Relaxed structures from a DFT study of CH3CCHN(CH3)CH3 adsorbed on Al/Ni-terminated NiAl(110)

They can include metastable forms and reference structures, such as a clean host or a free molecule. Learned potentials proposed many of the starting structures, and made any amorphous part.

A slab (Al32C5H10NNi32), relaxed in rev-vdW-DF2 with the first 32 atoms held:
80
Lattice="9.9787 0 0 -3.3262 9.408 0 0 0 22.5" pbc="T T F"
Ni 0 0 6
Al 2.495 0 6
Ni 4.989 0 6
Al 7.484 0 6
Al -0.832 2.352 6
Ni 1.663 2.352 6
Al 4.158 2.352 6
Ni 6.652 2.352 6
Ni -1.663 4.704 6
Al 0.832 4.704 6
Ni 3.326 4.704 6
Al 5.821 4.704 6
Al -2.495 7.056 6
Ni 0 7.056 6
Al 2.495 7.056 6
Ni 4.989 7.056 6
Al 0.832 1.176 8.037
Ni 3.326 1.176 8.037
Al 5.821 1.176 8.037
Ni 8.316 1.176 8.037
Ni 0 3.528 8.037
Al 2.495 3.528 8.037
Ni 4.989 3.528 8.037
Al 7.484 3.528 8.037
Al -0.832 5.88 8.037
Ni 1.663 5.88 8.037
Al 4.158 5.88 8.037
Ni 6.653 5.88 8.037
Ni -1.663 8.232 8.037
Al 0.832 8.232 8.037
Ni 3.326 8.232 8.037
Al 5.821 8.232 8.037
Ni 0 0.009 10.008
Al 2.494 0.016 10.04
Al 7.489 0.017 10.024
Al 9.135 2.347 10.024
Ni 1.658 2.361 10.014
Al 4.15 2.362 10.038
Ni 6.634 2.361 10.003
Ni -1.656 4.711 10.047
Al 5.802 4.701 10.031
Ni 4.973 7.061 10.014
Al 7.472 7.055 10.038
Al 0.833 4.741 10.115
Ni 3.287 4.721 10.07
Al 2.463 7.048 10.114
Ni 1.655 9.383 10.081
Ni -0.01 7.068 10.151
Ni -0.043 3.459 11.931
Ni 6.62 5.865 11.945
Ni -1.679 8.252 11.923
Ni 3.428 8.313 11.935
Ni 3.318 1.212 11.965
Ni 8.319 1.188 11.964
Ni 4.965 3.532 11.973
Al 5.819 1.22 12.125
Al 7.443 3.513 12.107
Al 4.196 5.878 12.099
Al 5.857 8.236 12.126
Al 0.829 1.165 12.152
Al 2.474 3.495 12.152
Ni 1.716 5.818 12.243
Al -0.916 5.857 12.23
Al 0.782 8.324 12.259
C 1.563 7.268 13.789
H 3.437 8.399 14.147
C 0.999 6.042 14.183
N -0.476 5.852 14.256
H -0.278 3.743 14.367
H -0.947 7.902 14.574
C 2.713 7.739 14.659
H 8.125 4.389 14.92
C -0.769 4.561 14.918
H 1.506 5.447 14.96
H -2.205 6.739 15.079
C -1.123 6.93 15.053
H 3.277 6.897 15.105
H 2.292 8.338 15.49
H -0.396 4.586 15.957
H -0.709 6.935 16.076

A slab (Al32C5H10NNi32), relaxed in rev-vdW-DF2 with the first 32 atoms held:
80
Lattice="9.9787 0 0 -3.3262 9.408 0 0 0 22.5" pbc="T T F"
Ni 0 0 6
Al 2.495 0 6
Ni 4.989 0 6
Al 7.484 0 6
Al -0.832 2.352 6
Ni 1.663 2.352 6
Al 4.158 2.352 6
Ni 6.652 2.352 6
Ni -1.663 4.704 6
Al 0.832 4.704 6
Ni 3.326 4.704 6
Al 5.821 4.704 6
Al -2.495 7.056 6
Ni 0 7.056 6
Al 2.495 7.056 6
Ni 4.989 7.056 6
Al 0.832 1.176 8.037
Ni 3.326 1.176 8.037
Al 5.821 1.176 8.037
Ni 8.316 1.176 8.037
Ni 0 3.528 8.037
Al 2.495 3.528 8.037
Ni 4.989 3.528 8.037
Al 7.484 3.528 8.037
Al -0.832 5.88 8.037
Ni 1.663 5.88 8.037
Al 4.158 5.88 8.037
Ni 6.653 5.88 8.037
Ni -1.663 8.232 8.037
Al 0.832 8.232 8.037
Ni 3.326 8.232 8.037
Al 5.821 8.232 8.037
Ni 4.986 0.012 10.021
Al 7.489 0 10.024
Ni 1.668 2.341 10.011
Al 9.152 2.334 10.041
Al 0.837 4.698 10.012
Ni 8.307 4.699 10.042
Ni -0.002 7.065 10.012
Al 2.491 7.073 10.047
Ni -3.322 9.399 10.02
Al -0.83 9.407 10.047
Al 4.164 2.374 10.105
Ni 6.614 2.367 10.071
Ni 3.364 4.738 10.098
Al 5.817 4.699 10.095
Ni 4.997 7.018 10.087
Al 7.479 7.041 10.088
Ni 0.025 3.54 11.937
Ni 1.624 5.865 11.916
Ni 3.311 1.129 11.984
Ni 8.318 1.136 11.96
Ni -1.635 8.26 11.986
Ni 3.335 8.281 11.951
Al 2.497 3.488 12.073
Al 7.553 3.468 12.063
Ni 6.653 5.816 12.121
Al -0.821 5.904 12.113
Al 5.851 8.227 12.118
Al 5.815 1.141 12.152
Al 0.827 1.179 12.162
Ni 5.044 3.502 12.242
Al 0.847 8.217 12.158
Al 4.064 5.976 12.26
C 6.343 4.485 13.604
C 5.005 4.336 14.104
H 8.368 3.692 14.239
N 4.177 5.555 14.277
H 2.374 4.429 14.434
C 7.362 3.933 14.633
H 5.854 6.792 14.671
H 4.844 3.643 14.949
C 2.901 5.238 14.957
H 2.256 6.127 14.953
H 6.981 3.033 15.148
C 4.873 6.572 15.111
H 4.265 7.488 15.127
H 7.519 4.727 15.386
H 3.107 4.921 15.994
H 5.002 6.186 16.137

A slab (Al32C5H10NNi32), relaxed in rev-vdW-DF2 with the first 32 atoms held:
80
Lattice="9.9787 0 0 -3.3262 9.408 0 0 0 22.5" pbc="T T F"
Ni 0 0 6
Al 2.495 0 6
Ni 4.989 0 6
Al 7.484 0 6
Al -0.832 2.352 6
Ni 1.663 2.352 6
Al 4.158 2.352 6
Ni 6.652 2.352 6
Ni -1.663 4.704 6
Al 0.832 4.704 6
Ni 3.326 4.704 6
Al 5.821 4.704 6
Al -2.495 7.056 6
Ni 0 7.056 6
Al 2.495 7.056 6
Ni 4.989 7.056 6
Al 0.832 1.176 8.037
Ni 3.326 1.176 8.037
Al 5.821 1.176 8.037
Ni 8.316 1.176 8.037
Ni 0 3.528 8.037
Al 2.495 3.528 8.037
Ni 4.989 3.528 8.037
Al 7.484 3.528 8.037
Al -0.832 5.88 8.037
Ni 1.663 5.88 8.037
Al 4.158 5.88 8.037
Ni 6.653 5.88 8.037
Ni -1.663 8.232 8.037
Al 0.832 8.232 8.037
Ni 3.326 8.232 8.037
Al 5.821 8.232 8.037
Al 2.505 0.016 10.029
Al 4.157 2.339 10.037
Al -0.832 2.354 10.049
Ni 1.665 2.367 10.019
Al 0.837 4.716 10.04
Ni 3.332 4.697 10.028
Ni -0.005 7.061 10.036
Ni -3.314 9.406 10.009
Ni 1.667 9.388 10.019
Al 4.153 9.394 10.033
Ni 6.659 2.37 10.063
Al 5.843 4.712 10.114
Ni 8.305 4.696 10.101
Al 2.5 7.044 10.055
Ni 5.011 7.022 10.069
Al 7.484 7.038 10.081
Ni 8.305 1.163 11.941
Ni 0.008 3.552 11.945
Ni -1.623 8.308 11.935
Ni 3.322 1.171 11.975
Ni 4.946 3.471 11.957
Ni 1.66 5.875 11.993
Ni 3.326 8.21 11.977
Al 5.814 1.139 12.111
Al 0.822 1.202 12.121
Al 5.803 8.274 12.075
Al 2.484 3.522 12.161
Al -0.817 5.889 12.168
Al 4.154 5.855 12.155
Ni 6.689 5.934 12.175
Al 0.841 8.229 12.172
Al 7.472 3.497 12.344
C 7.215 6.014 14.073
H -2.088 8.073 14.349
N 7.486 3.567 14.476
H 5.37 3.426 14.623
H -0.393 3.33 14.652
H 8.645 1.815 14.764
H 6.247 1.877 14.846
C 7.197 7.343 14.807
H 6.192 7.799 14.761
C 7.508 4.967 14.869
C 8.67 2.875 15.054
C 6.259 2.955 15.065
H 7.712 5.098 15.944
H -2.511 7.236 15.873
H 8.653 2.967 16.154
H 6.262 3.105 16.158

A slab (Al32C5H10NNi32), relaxed in rev-vdW-DF2 with the first 32 atoms held:
80
Lattice="9.9787 0 0 -3.3262 9.408 0 0 0 22.5" pbc="T T F"
Ni 0 0 6
Al 2.495 0 6
Ni 4.989 0 6
Al 7.484 0 6
Al -0.832 2.352 6
Ni 1.663 2.352 6
Al 4.158 2.352 6
Ni 6.652 2.352 6
Ni -1.663 4.704 6
Al 0.832 4.704 6
Ni 3.326 4.704 6
Al 5.821 4.704 6
Al -2.495 7.056 6
Ni 0 7.056 6
Al 2.495 7.056 6
Ni 4.989 7.056 6
Al 0.832 1.176 8.037
Ni 3.326 1.176 8.037
Al 5.821 1.176 8.037
Ni 8.316 1.176 8.037
Ni 0 3.528 8.037
Al 2.495 3.528 8.037
Ni 4.989 3.528 8.037
Al 7.484 3.528 8.037
Al -0.832 5.88 8.037
Ni 1.663 5.88 8.037
Al 4.158 5.88 8.037
Ni 6.653 5.88 8.037
Ni -1.663 8.232 8.037
Al 0.832 8.232 8.037
Ni 3.326 8.232 8.037
Al 5.821 8.232 8.037
Ni 1.661 2.34 10.007
Al -0.828 2.351 10.047
Al 4.167 2.357 10.016
Ni 6.667 2.357 10.013
Ni -1.658 4.707 10.022
Al 0.834 4.697 10.042
Al -2.49 7.054 10.032
Ni 6.65 9.406 10.015
Ni 3.352 4.737 10.071
Al 5.839 4.703 10.053
Ni 4.945 7.034 10.104
Ni 0.042 7.077 10.109
Al 2.49 7.065 10.06
Al -0.845 9.403 10.053
Ni 1.635 9.378 10.075
Al 4.144 9.39 10.085
Ni 3.321 1.228 11.92
Ni 8.345 1.201 11.973
Ni 0.004 3.509 11.975
Ni 5.017 3.493 11.959
Ni 1.709 5.779 11.965
Ni 6.705 5.879 11.966
Ni -1.693 8.21 11.978
Al 5.845 1.188 12.067
Al 2.504 3.482 12.083
Al -0.815 5.864 12.136
Ni 3.316 8.155 12.097
Al 5.84 8.246 12.087
Al 0.843 1.168 12.16
Al 7.499 3.527 12.17
Al 4.293 5.792 12.315
Al 0.711 8.354 12.314
H 1.758 6.128 13.631
C 2.613 6.909 13.678
C 2.125 8.24 13.775
N 3.743 6.207 14.355
H 4.933 7.947 14.536
H 2.579 4.459 14.662
H 5.14 0.73 14.755
C 2.342 9.187 14.935
H 6.721 0.025 15.143
C 4.693 7.043 15.11
C 3.307 5.079 15.203
H 5.616 6.467 15.266
H 4.182 4.459 15.444
H 1.908 8.75 15.853
H 2.842 5.453 16.131
H 4.266 7.337 16.083

A slab (Al32C5H10NNi32), relaxed in rev-vdW-DF2 with the first 32 atoms held:
80
Lattice="9.9787 0 0 -3.3262 9.408 0 0 0 22.5" pbc="T T F"
Ni 0 0 6
Al 2.495 0 6
Ni 4.989 0 6
Al 7.484 0 6
Al -0.832 2.352 6
Ni 1.663 2.352 6
Al 4.158 2.352 6
Ni 6.652 2.352 6
Ni -1.663 4.704 6
Al 0.832 4.704 6
Ni 3.326 4.704 6
Al 5.821 4.704 6
Al -2.495 7.056 6
Ni 0 7.056 6
Al 2.495 7.056 6
Ni 4.989 7.056 6
Al 0.832 1.176 8.037
Ni 3.326 1.176 8.037
Al 5.821 1.176 8.037
Ni 8.316 1.176 8.037
Ni 0 3.528 8.037
Al 2.495 3.528 8.037
Ni 4.989 3.528 8.037
Al 7.484 3.528 8.037
Al -0.832 5.88 8.037
Ni 1.663 5.88 8.037
Al 4.158 5.88 8.037
Ni 6.653 5.88 8.037
Ni -1.663 8.232 8.037
Al 0.832 8.232 8.037
Ni 3.326 8.232 8.037
Al 5.821 8.232 8.037
Al -0.812 2.328 10.043
Ni 6.676 2.343 10.018
Al 4.194 2.395 9.989
Al 0.833 4.708 10.035
Ni 3.333 4.726 10.005
Al 5.821 4.694 10.031
Ni 8.301 4.661 9.997
Ni 4.972 7.035 10.012
Al 2.484 7.074 10.045
Al 4.164 9.397 10.048
Ni 4.975 0.008 10.071
Ni 1.683 2.341 10.051
Al 7.48 7.038 10.067
Ni -0.003 7.092 10.125
Ni -3.286 9.392 10.131
Al -0.836 9.389 10.155
Ni 3.461 1.369 11.884
Ni 1.666 5.914 11.94
Ni 8.349 1.156 11.961
Ni 0.008 3.505 11.951
Ni 5.013 3.552 11.969
Al -0.856 5.783 12.05
Ni 6.6 5.785 11.964
Ni 3.301 8.226 11.984
Al 2.5 3.605 12.107
Al 5.764 8.173 12.109
Al 0.898 1.206 12.234
Al 5.883 1.196 12.156
Al 7.501 3.496 12.179
Al 4.141 5.88 12.181
Ni -1.761 8.059 12.157
Al 0.824 8.327 12.322
C -0.519 8.076 13.84
C -1.76 8.697 14.121
N 1.297 0.755 14.229
H 3.348 1.308 14.336
H 0.495 6.178 14.354
H 9.196 0.463 14.568
C -0.243 6.889 14.764
H -2.425 8.158 14.815
C 2.419 1.453 14.905
H 2.195 2.529 14.95
C 0.071 0.975 15.037
H -1.159 6.326 15.032
H -0.146 2.051 15.062
H 0.187 7.283 15.702
H 2.542 1.049 15.925
H 0.224 0.589 16.06
